Relaxed structures: Pnma GdAlO3(001) on F-43m InAs(110)

2 cells of GdAlO3(001) on 3 of InAs(110), with [010] along [1-1-2]; the film is strained by +0.7% and −0.1% in the plane and −0.2% along its normal. The learned potential PET-MAD placed the film on the substrate, for up to three pairs of terminations. DFT then relaxed up to 6 Å on each side of the interface, with the rest of the substrate held and the rest of the film rigid, and the same atoms of each slab alone.

The interface (28 Al, 33 As, 28 Gd, 33 In and 84 O atoms), relaxed in r2SCAN+rVV10:
206
Lattice="4.3047 6.0877 0 -8.6093 6.0877 0 0 0 56" pbc="T T F"
As -2.147 1.722 7.439
As -6.452 7.81 7.439
As -2.147 7.81 7.439
In 0.003 0.433 8.171
In -4.302 6.521 8.171
In 0.003 6.521 8.171
In -2.143 3.034 9.751
In -6.447 9.122 9.751
In -2.143 9.122 9.751
As -4.296 4.554 9.873
As 0.009 4.554 9.873
As -4.296 10.642 9.873
In 0.003 0.021 12.025
As -2.148 1.553 11.966
In -4.301 6.109 12.025
In 0.003 6.109 12.025
As -6.453 7.641 11.966
As -2.148 7.641 11.966
In -2.152 3.044 14.142
In 2.152 3.044 14.142
As -4.305 4.566 14.142
As 0 4.566 14.142
In -2.152 9.132 14.142
As -4.305 10.653 14.142
In 0 0 16.295
As -2.152 1.522 16.295
In -4.305 6.088 16.295
In 0 6.088 16.295
As -6.457 7.61 16.295
As -2.152 7.61 16.295
In -2.152 3.044 18.447
In 2.152 3.044 18.447
As -4.305 4.566 18.447
As 0 4.566 18.447
In -2.152 9.132 18.447
As -4.305 10.653 18.447
In 0 0 20.599
As -2.152 1.522 20.599
In -4.305 6.088 20.599
In 0 6.088 20.599
As -6.457 7.61 20.599
As -2.152 7.61 20.599
In -2.152 3.044 22.752
In 2.152 3.044 22.752
As -4.305 4.566 22.752
As 0 4.566 22.752
In -2.152 9.132 22.752
As -4.305 10.653 22.752
As 2.18 7.557 24.81
In -4.33 6.145 24.851
In 0.007 6.084 24.899
As -2.148 7.629 24.944
In -4.278 12.134 24.933
As -6.481 7.655 24.972
In -2.079 3.087 26.834
As -4.298 4.485 26.888
As 0.034 4.578 27.059
In -2.207 9.151 27.125
As -4.346 10.649 27.129
In -6.466 9.095 27.224
In -4.242 6.147 28.841
In -0.029 6.489 28.849
As -2.175 1.755 29.001
In -0.055 0.256 29.082
As -6.381 7.565 29.392
As -2.21 7.781 29.367
O -4.464 5.426 30.864
O -0.241 2.673 31.032
O 0.251 6.384 31.029
O -4.082 9.633 31.062
O 4.252 6.079 31.425
O 0.163 8.986 31.769
Gd -2.158 10.618 31.804
Gd -2.113 1.594 31.89
Al 0.936 1.608 31.943
Gd -4.232 7.598 31.883
Al -0.913 7.474 31.997
Gd 0.09 4.49 32.119
Al -3.385 4.555 32.066
Al -5.201 10.582 32.095
O -2.182 6.014 32.229
O 2.133 3.102 32.314
O 2.205 5.629 33.038
O -2.149 8.628 32.981
O -6.577 6.552 33.066
O -2.179 3.62 33.252
O -0.119 1.935 33.406
O -4.499 4.978 33.369
O -0.075 7.025 33.587
O -4.284 10.216 33.603
O -4.371 7.618 34.171
O 0.042 4.513 34.356
Gd -0.121 9.107 34.54
Gd -0.058 0.04 34.601
Al -1.02 2.956 34.646
Gd -1.979 5.893 34.626
Al -5.336 6.015 34.584
Al 1.12 6.046 34.637
Gd -6.31 8.995 34.64
Al -3.209 9.079 34.6
O 2.179 7.552 34.994
O -2.092 10.563 35.009
O 2.228 4.949 35.698
O -2.115 7.958 35.663
O 0.316 2.397 35.833
O -3.974 5.486 35.799
O -1.861 3.918 36.049
O -6.189 6.965 35.987
O -4.299 9.457 36.139
O 0.018 6.437 36.157
O 0.105 9.014 36.828
O -4.2 12.058 36.828
Gd 0.215 4.372 37.172
Al -3.219 4.524 37.222
Gd -4.09 7.415 37.172
Al -7.523 7.568 37.222
Al -1.066 7.567 37.221
Al -5.371 10.611 37.221
Gd 1.956 7.719 37.275
Gd -2.349 10.763 37.275
O 2.067 3.077 37.617
O -2.238 6.121 37.617
O -0.337 2.127 38.316
O -4.641 5.17 38.316
O 2.132 5.681 38.295
O -2.172 8.725 38.295
O -2.489 3.65 38.73
O -6.794 6.693 38.73
O -0.021 7.202 38.749
O -4.326 10.246 38.749
O -0.085 4.599 39.429
O -4.389 7.643 39.429
Al -1.066 3.001 39.824
Al -5.37 6.045 39.824
Al 1.087 6.045 39.824
Gd 4.109 6.196 39.772
Al -3.218 9.089 39.824
Gd -0.196 9.24 39.772
Gd -1.937 5.892 39.873
Gd -6.241 8.936 39.873
O 2.257 7.492 40.218
O -2.048 10.536 40.218
O 0.356 2.353 40.916
O 2.193 4.887 40.895
O -3.949 5.397 40.916
O -2.111 7.931 40.895
O -1.796 3.876 41.331
O -6.1 6.92 41.331
O 0.041 6.41 41.351
O -4.263 9.453 41.351
O 0.105 9.014 42.029
O -4.2 12.058 42.029
Gd 0.215 4.372 42.374
Al -3.219 4.524 42.423
Gd -4.09 7.415 42.374
Al -7.523 7.568 42.423
Al -1.066 7.567 42.422
Al -5.371 10.611 42.422
Gd 1.956 7.719 42.476
Gd -2.349 10.763 42.476
O 2.067 3.077 42.818
O -2.238 6.121 42.818
O -0.326 2.086 43.54
O -4.631 5.129 43.54
O 2.166 5.706 43.471
O -2.139 8.749 43.471
O -2.502 3.586 43.876
O -6.807 6.63 43.876
O -0.02 7.196 43.982
O -4.325 10.24 43.982
O -0.037 4.595 44.553
O -4.341 7.639 44.553
Al -1.062 3.01 45.001
Al 1.076 6.044 45.004
Al -5.366 6.054 45.001
Gd 4.121 6.191 44.999
Al -3.228 9.087 45.004
Gd -0.184 9.234 44.999
Gd -1.99 5.926 45.056
Gd -6.294 8.97 45.056
O 2.215 7.513 45.447
O -2.09 10.557 45.447
O 2.21 4.931 45.995
O -2.095 7.975 45.995
O 0.259 2.356 46.236
O -4.045 5.4 46.236
O -1.781 4.068 46.263
O -6.085 7.112 46.263
O -0.016 6.442 46.712
O -4.321 9.486 46.712
O 0.101 9.047 47.424
O -4.203 12.091 47.424
Al -2.908 4.358 47.594
Al 3.014 4.519 47.572
Al -7.213 7.402 47.594
Al -1.291 7.563 47.572
Gd 0.081 4.301 47.735
Gd -4.224 7.345 47.735
Gd 1.997 7.49 47.677
Gd -2.307 10.534 47.677
O 1.984 2.991 48.036
O -2.321 6.034 48.036
O -1.738 3.314 48.628
O 1.908 5.54 48.57
O -6.042 6.358 48.628
O -2.397 8.584 48.57

The strained slab of Pnma GdAlO3(001) alone (28 Al, 28 Gd and 84 O atoms), relaxed in r2SCAN+rVV10:
140
Lattice="4.3047 6.0877 0 -8.6093 6.0877 0 0 0 30.72" pbc="T T F"
O -0.348 2.626 6.517
O -4.652 5.669 6.518
O 0.305 6.541 6.57
O -4 9.585 6.57
O -4.146 2.999 7.163
O -8.45 6.043 7.163
Gd -2.176 1.632 7.437
Gd -6.481 4.676 7.437
Al 0.821 1.624 7.539
Gd 0.107 4.582 7.506
Al -3.484 4.668 7.539
Gd -4.198 7.626 7.506
Al -0.826 7.533 7.571
Al -5.13 10.577 7.571
O -2.166 6.055 7.681
O -6.47 9.099 7.681
O 2.203 5.586 8.489
O -2.102 8.63 8.489
O -2.277 3.63 8.82
O -6.582 6.674 8.82
O -0.198 1.966 8.942
O -4.503 5.01 8.942
O -0.021 7.101 9.139
O -4.326 10.145 9.139
O 0.001 4.556 9.775
O -4.303 7.6 9.775
Gd -1.988 5.914 10.135
Gd 4.227 6.126 10.11
Gd -6.293 8.958 10.135
Gd -0.077 9.17 10.11
Al -1.035 2.99 10.166
Al -5.34 6.034 10.166
Al 1.111 6.039 10.17
Al -3.194 9.082 10.17
O 2.202 7.525 10.542
O -2.102 10.569 10.541
O 2.209 4.924 11.212
O -2.095 7.968 11.212
O 0.341 2.418 11.343
O -3.964 5.462 11.343
O -1.845 3.923 11.583
O -6.15 6.967 11.583
O 0.018 6.424 11.687
O -4.287 9.468 11.687
O 0.115 9.017 12.367
O -4.19 12.06 12.367
Gd 0.225 4.374 12.711
Gd -4.079 7.418 12.711
Al -3.208 4.526 12.761
Al -7.513 7.57 12.761
Al -1.056 7.57 12.76
Gd 1.966 7.722 12.814
Al -5.361 10.614 12.76
Gd -2.338 10.766 12.814
O 2.077 3.08 13.156
O -2.228 6.124 13.156
O 2.143 5.684 13.834
O -2.162 8.727 13.834
O -0.326 2.129 13.855
O -4.631 5.173 13.855
O -2.479 3.652 14.269
O -6.783 6.696 14.269
O -0.01 7.205 14.289
O -4.315 10.249 14.289
O -0.074 4.601 14.969
O -4.379 7.645 14.969
Gd 4.119 6.199 15.31
Gd -0.185 9.243 15.31
Al -1.055 3.004 15.363
Gd -1.926 5.894 15.412
Al -5.36 6.048 15.363
Al 1.097 6.048 15.363
Gd -6.231 8.938 15.412
Al -3.208 9.092 15.363
O 2.267 7.494 15.757
O -2.037 10.538 15.757
O 2.204 4.89 16.434
O -2.101 7.934 16.434
O 0.366 2.356 16.455
O -3.938 5.4 16.455
O -1.785 3.878 16.87
O 0.051 6.412 16.89
O -6.09 6.922 16.87
O -4.253 9.456 16.89
O 0.115 9.017 17.569
O -4.19 12.06 17.569
Gd 0.225 4.374 17.913
Gd -4.079 7.418 17.913
Al -3.208 4.526 17.962
Al -7.513 7.57 17.962
Al -1.056 7.57 17.962
Gd 1.966 7.722 18.015
Al -5.361 10.614 17.962
Gd -2.338 10.766 18.015
O 2.077 3.08 18.357
O -2.228 6.124 18.357
O 2.176 5.708 19.01
O -2.128 8.752 19.01
O -0.316 2.088 19.079
O -4.621 5.132 19.079
O -2.492 3.589 19.415
O -6.797 6.633 19.415
O -0.01 7.198 19.521
O -4.314 10.242 19.521
O -0.026 4.598 20.092
O -4.331 7.642 20.092
Al -1.051 3.013 20.54
Al 1.087 6.046 20.543
Al -5.356 6.056 20.54
Gd 4.131 6.193 20.538
Al -3.218 9.09 20.543
Gd -0.174 9.237 20.538
Gd -1.979 5.928 20.595
Gd -6.284 8.972 20.595
O 2.225 7.516 20.986
O -2.08 10.559 20.986
O 2.22 4.934 21.535
O -2.084 7.977 21.535
O 0.27 2.359 21.775
O -1.77 4.07 21.802
O -4.035 5.403 21.775
O -6.075 7.114 21.802
O -0.006 6.445 22.251
O -4.31 9.488 22.251
O 0.112 9.05 22.963
O -4.193 12.094 22.963
Al -2.898 4.361 23.133
Al 3.024 4.521 23.111
Al -7.203 7.404 23.133
Al -1.281 7.565 23.111
Gd 2.008 7.493 23.216
Gd -2.297 10.537 23.216
Gd 0.091 4.303 23.274
Gd -4.213 7.347 23.274
O 1.994 2.993 23.575
O -2.311 6.037 23.575
O 1.918 5.543 24.109
O -2.387 8.587 24.109
O -1.727 3.317 24.167
O -6.032 6.361 24.167

The interface (28 Al, 33 As, 28 Gd, 33 In and 84 O atoms), relaxed in r2SCAN+rVV10:
206
Lattice="4.3047 6.0877 0 -8.6093 6.0877 0 0 0 56" pbc="T T F"
As -2.147 1.722 7.534
As -6.452 7.81 7.534
As -2.147 7.81 7.534
In 0.003 0.433 8.266
In -4.302 6.521 8.266
In 0.003 6.521 8.266
In -2.143 3.034 9.845
In -6.447 9.122 9.845
In -2.143 9.122 9.845
As -4.296 4.554 9.968
As 0.009 4.554 9.968
As -4.296 10.642 9.968
In 0.003 0.021 12.12
As -2.148 1.553 12.061
In -4.301 6.109 12.12
In 0.003 6.109 12.12
As -6.453 7.641 12.061
As -2.148 7.641 12.061
In -2.152 3.044 14.237
In 2.152 3.044 14.237
As -4.305 4.566 14.237
As 0 4.566 14.237
In -2.152 9.132 14.237
As -4.305 10.653 14.237
In 0 0 16.39
As -2.152 1.522 16.39
In -4.305 6.088 16.39
In 0 6.088 16.39
As -6.457 7.61 16.39
As -2.152 7.61 16.39
In -2.152 3.044 18.542
In 2.152 3.044 18.542
As -4.305 4.566 18.542
As 0 4.566 18.542
In -2.152 9.132 18.542
As -4.305 10.653 18.542
In 0 0 20.694
As -2.152 1.522 20.694
In -4.305 6.088 20.694
In 0 6.088 20.694
As -6.457 7.61 20.694
As -2.152 7.61 20.694
In -2.152 3.044 22.846
In 2.152 3.044 22.846
As -4.305 4.566 22.846
As 0 4.566 22.846
In -2.152 9.132 22.846
As -4.305 10.653 22.846
In -4.33 6.18 24.915
As -2.103 7.556 24.921
In -0.014 0.019 24.964
As 2.154 7.594 24.973
In 0.054 5.983 25.105
As -6.493 7.674 25.092
As -4.246 4.444 26.858
In -2.226 9.277 26.872
In -2.066 3.057 27.078
As -4.417 10.687 27.118
As 0.073 4.574 27.407
In -6.402 8.966 27.459
In -3.975 5.994 28.87
As -2.416 7.989 29.043
In -0.131 0.257 29.082
In -0.243 6.628 29.184
As -2.252 1.845 29.373
As -6.221 7.185 29.511
O -3.225 5.684 31.029
O 3.515 5.912 31.093
O 0.943 2.935 31.198
O -0.834 9.132 31.26
O -0.565 6.313 31.453
Gd -2.736 7.956 31.94
O -5.019 9.534 31.856
Gd 1.56 4.872 32.033
Gd -5.171 5.101 32.02
Al -6.223 8.134 32.035
Gd -0.774 1.959 32.059
Al -1.87 5.048 32.126
Al 0.311 8.129 32.173
Al -4.08 11.065 32.247
O -2.677 3.378 32.414
O -7.17 6.441 32.415
O 1.418 6.945 33.125
O -4.741 7.327 33.1
O -2.84 9.985 33.115
O -0.429 4.384 33.2
O -2.515 5.952 33.549
O 1.734 2.777 33.657
O 3.562 5.406 33.694
O -0.706 8.366 33.675
O -0.682 1.901 34.341
O -4.898 4.89 34.257
Al -3.947 6.505 34.641
Gd -4.862 9.367 34.6
Al 0.347 3.469 34.692
Gd -3.022 3.565 34.74
Gd -0.54 6.353 34.663
Al 2.489 6.509 34.712
Gd -7.372 6.655 34.749
Al -1.79 9.534 34.68
O 1.347 5.041 35.08
O -2.973 8.092 35.069
O -1.051 4.098 35.804
O -5.359 7.131 35.768
O 1.417 7.619 35.782
O -2.856 10.678 35.761
O 1.091 2.568 36.207
O -3.198 5.602 36.159
O 3.585 6.119 36.224
O -0.715 9.158 36.208
O -0.814 6.576 36.894
O -5.119 9.62 36.894
Gd -0.925 2.087 37.238
Gd -5.229 5.131 37.238
Gd 1.639 4.827 37.34
Al -1.796 4.978 37.287
Gd -2.666 7.871 37.34
Al -6.1 8.022 37.287
Al 0.357 8.023 37.287
Al -3.948 11.066 37.287
O -2.776 3.381 37.683
O -7.081 6.425 37.683
O -0.373 4.332 38.382
O 1.463 6.865 38.361
O -4.678 7.376 38.382
O -2.842 9.909 38.361
O 1.779 2.809 38.796
O 3.616 5.344 38.815
O -2.525 5.853 38.796
O -0.689 8.387 38.815
O -0.625 1.86 39.495
O -4.93 4.903 39.495
Gd -0.514 6.35 39.837
Gd -4.818 9.394 39.837
Al 0.356 3.457 39.89
Gd -3.078 3.61 39.939
Al -3.949 6.501 39.89
Al 2.509 6.501 39.89
Gd -7.382 6.654 39.939
Al -1.796 9.544 39.89
O 1.338 5.054 40.283
O -2.967 8.098 40.283
O -1.065 4.105 40.982
O -5.37 7.149 40.982
O 1.402 7.659 40.961
O -2.903 10.703 40.961
O 1.086 2.583 41.397
O -3.218 5.627 41.397
O 3.554 6.136 41.417
O -0.751 9.18 41.417
O -0.814 6.576 42.095
O -5.119 9.62 42.095
Gd -0.925 2.087 42.44
Gd -5.229 5.131 42.44
Gd 1.639 4.827 42.542
Al -1.796 4.978 42.489
Gd -2.666 7.871 42.542
Al -6.1 8.022 42.489
Al 0.357 8.023 42.488
Al -3.948 11.066 42.488
O -2.776 3.381 42.884
O -7.081 6.425 42.884
O -0.337 4.352 43.534
O 1.435 6.852 43.528
O -4.642 7.396 43.534
O -2.869 9.896 43.528
O 1.796 2.835 44
O 3.575 5.345 44.006
O -2.509 5.879 44
O -0.73 8.389 44.006
O -0.617 1.86 44.651
O -4.921 4.904 44.651
Gd -0.523 6.36 44.996
Gd -4.828 9.404 44.996
Al 0.36 3.455 45.076
Al -3.945 6.499 45.076
Al 2.509 6.495 45.073
Al -1.796 9.539 45.073
Gd -3.108 3.619 45.152
Gd -7.412 6.663 45.152
O 1.317 5.058 45.5
O -2.988 8.102 45.5
O -1.091 4.134 46.02
O -5.396 7.178 46.02
O 1.381 7.635 46.017
O -2.924 10.678 46.017
O 1.093 2.585 46.632
O -3.212 5.628 46.632
O 3.571 6.094 46.635
O -0.733 9.138 46.635
O -0.897 6.623 47.47
O -5.201 9.666 47.47
Al -1.714 4.865 47.561
Al -6.019 7.909 47.561
Al 0.49 7.983 47.561
Al -3.815 11.027 47.561
Gd 1.494 4.937 47.717
Gd -2.811 7.981 47.717
Gd -0.922 2.079 47.753
Gd -5.227 5.123 47.753
O -2.856 3.444 47.969
O -7.16 6.488 47.969
O -0.351 4.12 48.542
O 1.648 6.947 48.542
O -4.655 7.164 48.542
O -2.657 9.991 48.542

The strained slab of Pnma GdAlO3(001) alone (28 Al, 28 Gd and 84 O atoms), relaxed in r2SCAN+rVV10:
140
Lattice="4.3047 6.0877 0 -8.6093 6.0877 0 0 0 30.72" pbc="T T F"
O 1.062 2.838 6.633
O -3.242 5.881 6.633
O 3.316 6.023 6.634
O -0.988 9.067 6.634
O -0.621 6.418 7.179
O -4.925 9.462 7.179
Gd 1.501 4.917 7.431
Gd -2.803 7.961 7.431
Gd -0.781 1.964 7.497
Gd -5.086 5.008 7.497
Al -1.901 5.12 7.616
Al 0.177 8.058 7.616
Al -6.206 8.164 7.616
Al -4.128 11.102 7.616
O -2.76 3.365 7.685
O -7.065 6.409 7.685
O -0.471 4.301 8.626
O 1.427 6.982 8.623
O -4.776 7.344 8.626
O -2.878 10.026 8.623
O 1.756 2.798 9.143
O 3.588 5.387 9.145
O -2.549 5.841 9.143
O -0.717 8.431 9.145
O -0.63 1.86 9.754
O -4.935 4.904 9.754
Gd -0.532 6.357 10.105
Gd -4.837 9.401 10.105
Al 0.342 3.451 10.156
Gd -3.036 3.561 10.173
Al -3.962 6.495 10.156
Al 2.497 6.5 10.16
Gd -7.341 6.604 10.173
Al -1.807 9.544 10.16
O 1.334 5.036 10.532
O -2.971 8.08 10.532
O 1.435 7.621 11.248
O -2.87 10.665 11.248
O -1.065 4.079 11.256
O -5.369 7.122 11.256
O 1.083 2.552 11.671
O -3.222 5.596 11.671
O 3.587 6.103 11.677
O -0.718 9.147 11.677
O -0.82 6.565 12.366
O -5.125 9.609 12.366
Gd -0.931 2.076 12.71
Gd -5.235 5.12 12.71
Gd 1.633 4.816 12.812
Al -1.802 4.968 12.759
Gd -2.672 7.86 12.812
Al -6.106 8.012 12.759
Al 0.351 8.012 12.759
Al -3.954 11.056 12.759
O -2.782 3.371 13.155
O -7.087 6.415 13.155
O 1.457 6.855 13.833
O -2.848 9.899 13.833
O -0.379 4.321 13.854
O -4.684 7.365 13.854
O 1.773 2.798 14.268
O 3.61 5.333 14.287
O -2.531 5.842 14.268
O -0.695 8.377 14.287
O -0.631 1.849 14.967
O -4.936 4.893 14.967
Gd -0.52 6.339 15.309
Gd -4.824 9.383 15.309
Al 0.35 3.447 15.362
Gd -3.084 3.6 15.411
Al -3.954 6.491 15.362
Al 2.502 6.49 15.362
Gd -7.388 6.644 15.411
Al -1.802 9.534 15.362
O 1.332 5.044 15.755
O -2.973 8.088 15.755
O 1.396 7.648 16.433
O -2.909 10.692 16.433
O -1.071 4.094 16.454
O -5.376 7.138 16.454
O 1.08 2.572 16.869
O -3.224 5.616 16.869
O 3.548 6.126 16.889
O -0.757 9.17 16.889
O -0.82 6.565 17.567
O -5.125 9.609 17.567
Gd -0.931 2.076 17.912
Gd -5.235 5.12 17.912
Gd 1.633 4.816 18.014
Al -1.802 4.968 17.961
Gd -2.672 7.86 18.014
Al -6.106 8.012 17.961
Al 0.351 8.012 17.96
Al -3.954 11.056 17.96
O -2.782 3.371 18.356
O -7.087 6.415 18.356
O -0.343 4.342 19.006
O 1.429 6.842 18.999
O -4.648 7.386 19.006
O -2.875 9.886 18.999
O 1.79 2.825 19.471
O 3.569 5.335 19.478
O -2.515 5.869 19.471
O -0.736 8.378 19.478
O -0.623 1.849 20.123
O -4.927 4.893 20.123
Al 0.354 3.445 20.548
Gd -0.529 6.35 20.468
Al -3.951 6.488 20.548
Al 2.503 6.484 20.544
Gd -4.834 9.394 20.468
Al -1.802 9.528 20.544
Gd -3.114 3.609 20.624
Gd -7.418 6.652 20.624
O 1.311 5.047 20.972
O -2.994 8.091 20.972
O -1.097 4.124 21.492
O -5.402 7.168 21.492
O 1.375 7.624 21.489
O -2.93 10.668 21.489
O 1.087 2.574 22.103
O -3.218 5.618 22.103
O 3.565 6.084 22.107
O -0.739 9.128 22.107
O -0.903 6.612 22.942
O -5.207 9.656 22.942
Al -1.72 4.854 23.033
Al -6.025 7.898 23.033
Al 0.484 7.973 23.033
Al -3.821 11.017 23.033
Gd -0.928 2.069 23.225
Gd 1.488 4.927 23.189
Gd -5.233 5.113 23.225
Gd -2.817 7.971 23.189
O -2.862 3.433 23.441
O -7.166 6.477 23.441
O -0.357 4.109 24.014
O 1.642 6.937 24.014
O -4.661 7.153 24.014
O -2.663 9.981 24.014
